Relaxed structures from a DFT study of Co on Ag's site at the intrinsic stacking fault on (111) in Ag (Fm-3m)

They can include metastable forms and reference structures, such as a clean host or a free molecule. Learned potentials proposed many of the starting structures, and made any amorphous part.

A guest at one site (Ag131Co, net moment 2 μB), relaxed in r2SCAN:
132
Lattice="8.7081 -5.0276 0 0 10.0552 0 0 0 26.0866" pbc="T T T"
Ag 4.355 -2.507 0
Ag 7.262 -2.518 0
Ag 2.903 0.024 0.032
Ag 1.472 2.502 0.032
Ag 4.333 2.502 0.032
Ag 7.251 2.51 0
Ag 0.006 5.025 0
Ag 5.799 5.025 0
Ag 1.451 7.548 0
Ag 5.805 -3.352 2.363
Ag 1.47 -0.806 2.363
Ag 4.336 -0.806 2.363
Ag 7.257 -0.838 2.363
Ag 0.037 1.676 2.363
Co 2.903 1.676 2.363
Ag 5.768 1.676 2.363
Ag 1.47 4.158 2.363
Ag 4.335 4.158 2.363
Ag 7.257 4.19 2.363
Ag 0 6.703 2.363
Ag 2.903 6.704 2.363
Ag 7.262 -4.186 4.725
Ag 5.799 -1.673 4.725
Ag 8.704 -1.673 4.729
Ag 1.472 0.85 4.694
Ag 4.334 0.85 4.694
Ag 7.251 0.842 4.725
Ag 2.903 3.328 4.694
Ag 5.81 3.354 4.729
Ag 1.451 5.859 4.725
Ag 4.355 5.859 4.725
Ag 0.006 8.382 4.725
Ag 2.903 8.374 4.729
Ag 7.254 -2.511 7.097
Ag 0.007 0.004 7.087
Ag 2.903 0.001 7.088
Ag 5.799 0.004 7.087
Ag 8.705 0.001 7.097
Ag 1.452 2.514 7.088
Ag 4.354 2.514 7.088
Ag 7.259 2.516 7.097
Ag 2.903 5.02 7.087
Ag 5.809 5.029 7.097
Ag 1.452 7.538 7.097
Ag 4.353 7.538 7.097
Ag 5.805 -3.352 9.469
Ag 1.452 -0.838 9.464
Ag 4.353 -0.838 9.464
Ag 7.254 -0.837 9.467
Ag 0 1.676 9.464
Ag 2.903 1.676 9.462
Ag 5.805 1.676 9.464
Ag 1.451 4.189 9.464
Ag 4.354 4.189 9.464
Ag 7.259 4.191 9.467
Ag 0 6.703 9.469
Ag 2.903 6.701 9.467
Ag 7.257 -4.189 11.843
Ag 2.903 -1.676 11.841
Ag 5.804 -1.676 11.843
Ag 1.452 0.838 11.841
Ag 4.354 0.838 11.841
Ag 7.256 0.839 11.843
Ag 0 3.352 11.841
Ag 2.903 3.351 11.841
Ag 5.806 3.352 11.841
Ag 1.451 5.865 11.843
Ag 4.354 5.865 11.843
Ag 0.001 8.38 11.843
Ag 5.805 -3.352 14.225
Ag 1.452 -0.837 14.223
Ag 4.354 -0.837 14.223
Ag 7.257 -0.838 14.224
Ag 0.001 1.676 14.223
Ag 2.903 1.676 14.223
Ag 5.805 1.676 14.223
Ag 1.452 4.189 14.223
Ag 4.354 4.189 14.223
Ag 7.256 4.19 14.224
Ag 0 6.703 14.225
Ag 2.903 6.704 14.224
Ag 7.257 -4.19 16.6
Ag 2.903 -1.675 16.6
Ag 5.805 -1.676 16.6
Ag 1.452 0.838 16.601
Ag 4.354 0.838 16.601
Ag 7.256 0.838 16.6
Ag 0.001 3.351 16.6
Ag 2.903 3.351 16.601
Ag 5.805 3.351 16.6
Ag 1.452 5.865 16.6
Ag 4.354 5.865 16.6
Ag 0 8.38 16.6
Ag 4.354 -2.513 18.972
Ag 7.258 -2.514 18.972
Ag 0 0 18.974
Ag 2.903 0 18.976
Ag 5.806 0 18.974
Ag 1.452 2.514 18.976
Ag 4.354 2.514 18.976
Ag 7.256 2.513 18.972
Ag 0.001 5.027 18.972
Ag 2.903 5.028 18.974
Ag 5.804 5.027 18.972
Ag 1.451 7.542 18.972
Ag 5.805 -3.352 21.343
Ag 1.451 -0.837 21.348
Ag 4.354 -0.837 21.348
Ag 7.259 -0.839 21.345
Ag 0 1.675 21.348
Ag 5.805 1.675 21.348
Ag 1.452 4.19 21.348
Ag 4.353 4.19 21.348
Ag 7.254 4.188 21.345
Ag 0 6.703 21.343
Ag 2.903 6.706 21.345
Ag 2.903 1.676 21.35
Ag 2.903 -1.668 23.725
Ag 5.809 -1.677 23.715
Ag 1.452 0.838 23.724
Ag 4.354 0.838 23.724
Ag 7.259 0.835 23.715
Ag 0.007 3.348 23.725
Ag 5.799 3.348 23.725
Ag 2.903 3.351 23.724
Ag 8.705 3.351 23.715
Ag 1.452 5.869 23.715
Ag 4.353 5.869 23.715
Ag 7.254 5.863 23.715
Ag 5.81 -0.003 26.083
Ag 2.903 5.033 26.083
Ag 8.703 5.025 26.083

A guest at one site (Ag131Co, net moment 2 μB), relaxed in r2SCAN:
132
Lattice="8.7081 -5.0276 0 0 10.0552 0 0 0 26.0866" pbc="T T T"
Ag 5.806 -3.352 2.365
Ag 1.451 -0.838 2.368
Ag 4.354 -0.838 2.366
Ag 7.257 -0.838 2.365
Ag 0 1.676 2.368
Ag 2.902 1.676 2.368
Ag 5.805 1.675 2.365
Ag 1.451 4.19 2.366
Ag 4.353 4.189 2.365
Ag 7.257 4.19 2.366
Ag 0 6.704 2.365
Ag 2.903 6.704 2.365
Ag 7.256 -4.19 4.74
Ag 2.903 -1.676 4.74
Ag 5.807 -1.677 4.738
Ag 1.451 0.838 4.741
Ag 4.354 0.838 4.74
Ag 7.257 0.838 4.736
Ag 0 3.352 4.74
Ag 2.903 3.352 4.74
Ag 5.804 3.351 4.738
Ag 1.451 5.867 4.738
Ag 4.354 5.866 4.736
Ag 0 8.379 4.74
Ag 4.357 -2.515 7.109
Ag 7.262 -2.517 7.115
Ag 0 0 7.113
Ag 2.902 0 7.113
Ag 5.808 -0.002 7.109
Ag 1.451 2.513 7.113
Ag 4.348 2.511 7.115
Ag 7.254 2.513 7.109
Ag 0 5.031 7.109
Ag 2.902 5.031 7.109
Ag 5.803 5.026 7.109
Ag 1.451 7.548 7.115
Ag 5.813 -3.357 9.482
Ag 1.451 -0.813 9.505
Ag 4.361 -0.842 9.473
Ag 7.265 -0.842 9.482
Ag 0.021 1.663 9.505
Ag 2.881 1.663 9.505
Ag 5.797 1.671 9.482
Ag 1.451 4.198 9.473
Ag 4.345 4.185 9.482
Ag 7.25 4.186 9.473
Ag -0.001 6.713 9.482
Ag 2.903 6.713 9.482
Ag 7.297 -4.194 11.846
Ag 5.809 -1.678 11.846
Ag 2.886 -1.639 11.846
Ag 4.314 0.834 11.846
Ag 7.257 0.838 11.847
Ag 0.024 3.319 11.846
Ag 2.879 3.319 11.846
Ag 5.802 3.35 11.846
Ag 1.451 5.87 11.846
Ag 4.354 5.866 11.847
Ag 0.016 8.416 11.846
Co 1.451 0.838 11.885
Ag 5.811 -3.355 14.218
Ag 1.451 -0.817 14.193
Ag 4.359 -0.841 14.221
Ag 7.262 -0.841 14.218
Ag 0.018 1.666 14.193
Ag 2.885 1.666 14.193
Ag 5.8 1.672 14.218
Ag 1.451 4.195 14.221
Ag 4.349 4.187 14.218
Ag 7.252 4.187 14.221
Ag 0 6.71 14.218
Ag 2.903 6.71 14.218
Ag 7.26 -4.187 16.588
Ag 2.899 -1.674 16.588
Ag 5.805 -1.676 16.592
Ag 1.451 0.838 16.591
Ag 4.35 0.84 16.588
Ag 7.257 0.838 16.591
Ag 0 3.348 16.588
Ag 2.903 3.348 16.588
Ag 5.806 3.352 16.592
Ag 1.451 5.865 16.592
Ag 4.354 5.866 16.591
Ag 0.004 8.381 16.588
Ag 4.353 -2.514 18.962
Ag 7.256 -2.513 18.963
Ag 0 0 18.963
Ag 2.903 0 18.963
Ag 5.805 0.001 18.962
Ag 1.451 2.514 18.963
Ag 4.355 2.514 18.963
Ag 7.257 2.514 18.962
Ag 0 5.027 18.962
Ag 2.903 5.027 18.962
Ag 5.806 5.028 18.962
Ag 1.451 7.541 18.963
Ag 5.805 -3.352 21.335
Ag 1.451 -0.838 21.335
Ag 4.354 -0.838 21.334
Ag 7.257 -0.838 21.335
Ag 0 1.676 21.335
Ag 2.903 1.676 21.335
Ag 5.805 1.676 21.335
Ag 1.451 4.189 21.334
Ag 4.354 4.19 21.335
Ag 7.257 4.19 21.334
Ag 0 6.703 21.335
Ag 2.903 6.703 21.335
Ag 7.257 -4.19 23.708
Ag 2.903 -1.676 23.708
Ag 5.806 -1.676 23.707
Ag 1.451 0.838 23.707
Ag 4.354 0.838 23.708
Ag 7.257 0.838 23.708
Ag 0 3.352 23.708
Ag 2.902 3.352 23.708
Ag 5.805 3.352 23.707
Ag 1.451 5.866 23.707
Ag 4.354 5.866 23.708
Ag 0 8.38 23.708
Ag 4.354 -2.514 26.08
Ag 7.257 -2.514 26.08
Ag 0 0 26.081
Ag 2.902 0 26.081
Ag 5.805 0 26.08
Ag 1.451 2.513 26.081
Ag 4.353 2.513 26.08
Ag 7.257 2.514 26.08
Ag 0 5.028 26.08
Ag 2.903 5.028 26.08
Ag 5.805 5.028 26.08
Ag 1.451 7.542 26.08

A guest at one site (Ag131Co, net moment 2 μB), relaxed in r2SCAN:
132
Lattice="8.7081 -5.0276 0 0 10.0552 0 0 0 26.0866" pbc="T T T"
Ag 0 0 -0.002
Ag 2.903 0.001 -0.001
Ag 5.806 0 -0.002
Ag 1.452 2.514 -0.001
Ag 4.354 2.514 -0.001
Ag 2.903 5.028 -0.002
Ag 5.805 -3.352 2.366
Ag 1.451 -0.837 2.372
Ag 4.354 -0.837 2.372
Ag 7.259 -0.839 2.369
Ag 0 1.675 2.372
Ag 2.903 1.676 2.374
Ag 5.805 1.675 2.372
Ag 1.452 4.19 2.372
Ag 4.353 4.19 2.372
Ag 7.254 4.188 2.369
Ag 0 6.703 2.366
Ag 2.903 6.706 2.369
Ag 2.903 -1.668 4.748
Ag 5.809 -1.677 4.738
Ag 1.452 0.838 4.748
Ag 4.354 0.838 4.748
Ag 7.259 0.835 4.738
Ag 0.007 3.348 4.748
Ag 5.799 3.348 4.748
Ag 2.903 3.351 4.748
Ag 8.705 3.351 4.738
Ag 1.452 5.869 4.738
Ag 4.353 5.869 4.738
Ag 7.254 5.863 4.738
Ag 4.355 -2.507 7.11
Ag 7.262 -2.518 7.11
Ag 2.903 0.024 7.142
Ag 5.81 -0.003 7.106
Ag 1.472 2.502 7.142
Ag 4.334 2.502 7.142
Ag 7.251 2.51 7.11
Ag 0.006 5.025 7.11
Ag 2.903 5.033 7.106
Ag 5.799 5.025 7.11
Ag 8.703 5.025 7.106
Ag 1.451 7.548 7.11
Ag 5.805 -3.352 9.472
Ag 1.47 -0.805 9.473
Ag 4.336 -0.805 9.473
Ag 7.257 -0.838 9.472
Ag 0.037 1.675 9.473
Co 2.903 1.676 9.474
Ag 5.768 1.675 9.473
Ag 1.47 4.158 9.473
Ag 4.335 4.158 9.473
Ag 7.256 4.189 9.472
Ag 0 6.703 9.472
Ag 2.903 6.704 9.472
Ag 7.262 -4.187 11.839
Ag 5.8 -1.673 11.839
Ag 8.704 -1.674 11.842
Ag 1.471 0.849 11.81
Ag 4.334 0.849 11.81
Ag 7.251 0.841 11.839
Ag 2.903 3.329 11.81
Ag 5.809 3.354 11.842
Ag 1.452 5.859 11.839
Ag 4.354 5.859 11.839
Ag 0.005 8.383 11.839
Ag 2.903 8.375 11.842
Ag 5.805 -3.352 14.216
Ag 1.451 -0.834 14.213
Ag 4.354 -0.834 14.213
Ag 7.257 -0.838 14.217
Ag 0.004 1.673 14.213
Ag 2.903 1.676 14.215
Ag 5.802 1.673 14.213
Ag 1.455 4.188 14.213
Ag 4.35 4.188 14.213
Ag 7.256 4.189 14.217
Ag 0 6.703 14.216
Ag 2.903 6.704 14.217
Ag 7.257 -4.189 16.592
Ag 2.903 -1.676 16.591
Ag 5.805 -1.676 16.592
Ag 1.452 0.838 16.592
Ag 4.354 0.838 16.592
Ag 7.256 0.838 16.592
Ag 0 3.352 16.591
Ag 2.903 3.351 16.592
Ag 5.805 3.352 16.591
Ag 1.451 5.865 16.592
Ag 4.354 5.865 16.592
Ag 0 8.379 16.592
Ag 4.354 -2.514 18.965
Ag 7.257 -2.514 18.965
Ag 0 0 18.965
Ag 2.903 0 18.964
Ag 5.805 0 18.965
Ag 1.451 2.514 18.964
Ag 4.354 2.514 18.964
Ag 7.257 2.514 18.965
Ag 0 5.027 18.965
Ag 2.903 5.027 18.965
Ag 5.805 5.027 18.965
Ag 1.451 7.542 18.965
Ag 5.805 -3.352 21.338
Ag 1.451 -0.838 21.338
Ag 4.354 -0.838 21.338
Ag 7.257 -0.838 21.338
Ag 0 1.676 21.338
Ag 2.903 1.676 21.337
Ag 5.805 1.676 21.338
Ag 1.451 4.19 21.338
Ag 4.354 4.19 21.338
Ag 7.257 4.19 21.338
Ag 0 6.703 21.338
Ag 2.903 6.704 21.338
Ag 7.257 -4.19 23.71
Ag 2.903 -1.675 23.711
Ag 5.805 -1.676 23.71
Ag 1.452 0.838 23.712
Ag 4.354 0.838 23.712
Ag 7.257 0.838 23.71
Ag 0.001 3.351 23.711
Ag 2.903 3.351 23.712
Ag 5.805 3.351 23.711
Ag 1.452 5.865 23.71
Ag 4.354 5.865 23.71
Ag 0 8.38 23.71
Ag 4.354 -2.513 26.083
Ag 7.258 -2.514 26.083
Ag 7.256 2.513 26.083
Ag 0.001 5.027 26.083
Ag 5.804 5.027 26.083
Ag 1.451 7.542 26.083

A guest at one site (Ag131Co, net moment 2 μB), relaxed in r2SCAN:
132
Lattice="8.7081 -5.0276 0 0 10.0552 0 0 0 26.0866" pbc="T T T"
Ag 4.356 -2.515 -0.001
Ag 7.257 -2.514 0.002
Ag 0 0 0.004
Ag 2.902 -0.001 0.002
Ag 1.451 2.514 0.002
Ag 4.352 2.512 -0.001
Ag 7.256 2.514 0.002
Ag 0 5.03 -0.001
Ag 5.806 5.027 0.002
Ag 1.452 7.542 0.002
Ag 5.812 -3.356 2.378
Ag 1.451 -0.838 2.378
Ag 4.357 -0.84 2.368
Ag 7.258 -0.834 2.368
Ag 0 1.675 2.378
Ag 2.896 1.672 2.378
Ag 5.802 1.675 2.368
Ag 1.45 4.193 2.368
Ag 4.351 4.187 2.368
Ag 7.257 4.19 2.378
Ag 0 6.711 2.378
Ag 2.906 6.702 2.368
Ag 2.907 -1.679 4.736
Ag 5.812 -1.679 4.74
Ag 4.348 0.834 4.74
Ag 7.256 0.845 4.74
Ag 2.896 3.349 4.74
Ag 5.801 3.349 4.736
Ag 0 3.357 4.736
Ag 1.452 5.872 4.74
Ag 4.36 5.862 4.74
Ag 7.277 -4.202 4.772
Ag 1.431 0.826 4.772
Ag 0 8.403 4.772
Ag 4.354 -2.514 7.103
Ag 7.275 -2.546 7.103
Co 0 0 7.103
Ag 2.866 0 7.103
Ag 5.805 0 7.103
Ag 1.433 2.482 7.103
Ag 4.354 2.514 7.103
Ag 7.275 2.546 7.103
Ag 0 5.028 7.103
Ag 2.903 5.028 7.103
Ag 5.843 5.028 7.103
Ag 1.433 7.574 7.103
Ag 1.431 -0.826 9.434
Ag 0 1.652 9.434
Ag 7.277 4.201 9.434
Ag 5.801 -3.349 9.469
Ag 4.348 -0.834 9.465
Ag 7.256 -0.845 9.465
Ag 2.907 1.678 9.469
Ag 5.812 1.679 9.465
Ag 1.452 4.183 9.465
Ag 4.36 4.194 9.465
Ag 0 6.698 9.469
Ag 2.897 6.706 9.465
Ag 7.257 -4.19 11.832
Ag 2.897 -1.672 11.831
Ag 5.803 -1.675 11.841
Ag 1.451 0.838 11.832
Ag 4.356 0.84 11.841
Ag 7.258 0.835 11.841
Ag 0 3.345 11.831
Ag 2.906 3.352 11.841
Ag 5.812 3.355 11.831
Ag 1.45 5.863 11.841
Ag 4.352 5.868 11.841
Ag 0 8.38 11.832
Ag 5.806 -3.352 14.219
Ag 1.451 -0.838 14.215
Ag 4.353 -0.838 14.218
Ag 7.257 -0.839 14.218
Ag 0 1.675 14.215
Ag 2.902 1.676 14.219
Ag 5.806 1.677 14.218
Ag 1.451 4.189 14.218
Ag 4.355 4.189 14.218
Ag 7.257 4.19 14.215
Ag 0 6.704 14.219
Ag 2.902 6.704 14.218
Ag 7.257 -4.19 16.594
Ag 2.902 -1.675 16.594
Ag 5.805 -1.676 16.595
Ag 1.451 0.838 16.594
Ag 4.354 0.838 16.595
Ag 7.257 0.838 16.595
Ag 0 3.351 16.594
Ag 2.903 3.352 16.595
Ag 5.806 3.352 16.594
Ag 1.451 5.866 16.595
Ag 4.354 5.866 16.595
Ag 0 8.38 16.594
Ag 4.354 -2.514 18.968
Ag 7.257 -2.514 18.967
Ag 0 0 18.967
Ag 2.902 0 18.967
Ag 5.805 0 18.968
Ag 1.451 2.514 18.967
Ag 4.354 2.514 18.968
Ag 7.257 2.514 18.967
Ag 0 5.027 18.968
Ag 2.903 5.028 18.968
Ag 5.806 5.028 18.967
Ag 1.451 7.542 18.967
Ag 5.806 -3.352 21.341
Ag 1.451 -0.838 21.341
Ag 4.354 -0.838 21.34
Ag 7.257 -0.838 21.34
Ag 0 1.675 21.341
Ag 2.902 1.676 21.341
Ag 5.805 1.676 21.34
Ag 1.451 4.19 21.34
Ag 4.354 4.19 21.34
Ag 7.257 4.19 21.341
Ag 0 6.704 21.341
Ag 2.903 6.704 21.34
Ag 7.257 -4.19 23.716
Ag 2.903 -1.676 23.714
Ag 5.806 -1.676 23.713
Ag 1.451 0.838 23.716
Ag 4.353 0.837 23.713
Ag 7.257 0.839 23.713
Ag 0 3.352 23.714
Ag 2.902 3.351 23.713
Ag 5.805 3.352 23.714
Ag 1.452 5.867 23.713
Ag 4.355 5.865 23.713
Ag 0 8.38 23.716
Ag 5.805 0 26.083
Ag 2.903 5.028 26.083

A guest at one site (Ag131Co, net moment 2 μB), relaxed in r2SCAN:
132
Lattice="8.7081 -5.0276 0 0 10.0552 0 0 0 26.0866" pbc="T T T"
Ag 1.431 -0.826 2.324
Ag 0 1.652 2.324
Ag 7.277 4.202 2.324
Ag 5.801 -3.349 2.359
Ag 4.348 -0.834 2.355
Ag 7.256 -0.845 2.355
Ag 2.907 1.679 2.359
Ag 5.812 1.679 2.355
Ag 1.452 4.183 2.355
Ag 4.36 4.194 2.355
Ag 0 6.698 2.359
Ag 2.896 6.706 2.355
Ag 7.257 -4.19 4.717
Ag 2.896 -1.672 4.717
Ag 5.802 -1.675 4.727
Ag 1.451 0.838 4.717
Ag 4.357 0.84 4.727
Ag 7.258 0.834 4.727
Ag 0 3.344 4.717
Ag 2.906 3.353 4.727
Ag 5.812 3.356 4.717
Ag 1.451 5.862 4.727
Ag 4.351 5.868 4.727
Ag 0 8.38 4.717
Ag 4.352 -2.512 7.097
Ag 7.256 -2.514 7.094
Ag 0 0 7.092
Ag 2.902 0.001 7.094
Ag 5.805 0 7.099
Ag 1.452 2.513 7.094
Ag 4.356 2.515 7.097
Ag 7.257 2.514 7.094
Ag 0 5.025 7.097
Ag 2.903 5.028 7.099
Ag 5.806 5.028 7.094
Ag 1.451 7.541 7.094
Ag 5.805 -3.352 9.468
Ag 1.451 -0.838 9.466
Ag 4.353 -0.837 9.469
Ag 7.257 -0.839 9.469
Ag 0 1.675 9.466
Ag 2.903 1.676 9.468
Ag 5.806 1.676 9.469
Ag 1.452 4.189 9.469
Ag 4.355 4.19 9.469
Ag 7.257 4.19 9.466
Ag 0 6.703 9.468
Ag 2.902 6.704 9.469
Ag 7.257 -4.19 11.845
Ag 2.902 -1.675 11.845
Ag 5.805 -1.676 11.846
Ag 1.451 0.838 11.845
Ag 4.354 0.838 11.846
Ag 7.257 0.838 11.846
Ag 0 3.351 11.845
Ag 2.903 3.351 11.846
Ag 5.806 3.352 11.845
Ag 1.451 5.866 11.846
Ag 4.354 5.866 11.846
Ag 0 8.38 11.845
Ag 5.806 -3.352 14.227
Ag 1.451 -0.838 14.227
Ag 4.354 -0.838 14.226
Ag 7.257 -0.838 14.226
Ag 0 1.675 14.227
Ag 2.902 1.675 14.227
Ag 5.805 1.676 14.226
Ag 1.451 4.19 14.226
Ag 4.354 4.189 14.226
Ag 7.257 4.19 14.227
Ag 0 6.704 14.227
Ag 2.903 6.704 14.226
Ag 7.257 -4.19 16.606
Ag 2.903 -1.676 16.604
Ag 5.806 -1.676 16.603
Ag 1.451 0.838 16.606
Ag 4.353 0.837 16.603
Ag 7.257 0.839 16.603
Ag 0 3.352 16.604
Ag 2.902 3.351 16.603
Ag 5.805 3.352 16.604
Ag 1.452 5.867 16.603
Ag 4.355 5.865 16.603
Ag 0 8.38 16.606
Ag 4.356 -2.515 18.975
Ag 7.257 -2.514 18.978
Ag 0 0 18.98
Ag 2.902 -0.001 18.978
Ag 5.805 0 18.973
Ag 1.451 2.514 18.978
Ag 4.352 2.512 18.975
Ag 7.256 2.514 18.978
Ag 0 5.03 18.975
Ag 2.903 5.028 18.973
Ag 5.806 5.027 18.978
Ag 1.452 7.542 18.978
Ag 4.357 -0.84 21.345
Ag 7.258 -0.834 21.345
Ag 5.802 1.675 21.345
Ag 1.451 4.193 21.345
Ag 4.351 4.187 21.345
Ag 2.906 6.702 21.345
Ag 5.812 -3.356 21.355
Ag 1.451 -0.838 21.354
Ag 0 1.675 21.354
Ag 2.896 1.672 21.355
Ag 7.257 4.19 21.354
Ag 0 6.711 21.355
Ag 7.277 -4.202 23.748
Ag 2.907 -1.679 23.713
Ag 5.812 -1.679 23.717
Ag 1.431 0.826 23.748
Ag 4.348 0.834 23.717
Ag 7.256 0.845 23.717
Ag 2.896 3.349 23.717
Ag 5.801 3.349 23.713
Ag 0 3.357 23.713
Ag 1.452 5.873 23.717
Ag 4.36 5.861 23.717
Ag 0 8.403 23.748
Ag 4.354 -2.514 26.079
Ag 7.275 -2.546 26.079
Co 0 0 26.079
Ag 2.866 0 26.079
Ag 5.805 0 26.079
Ag 1.433 2.482 26.079
Ag 4.354 2.514 26.079
Ag 7.275 2.546 26.079
Ag 0 5.028 26.079
Ag 2.903 5.028 26.079
Ag 5.842 5.028 26.079
Ag 1.433 7.574 26.079
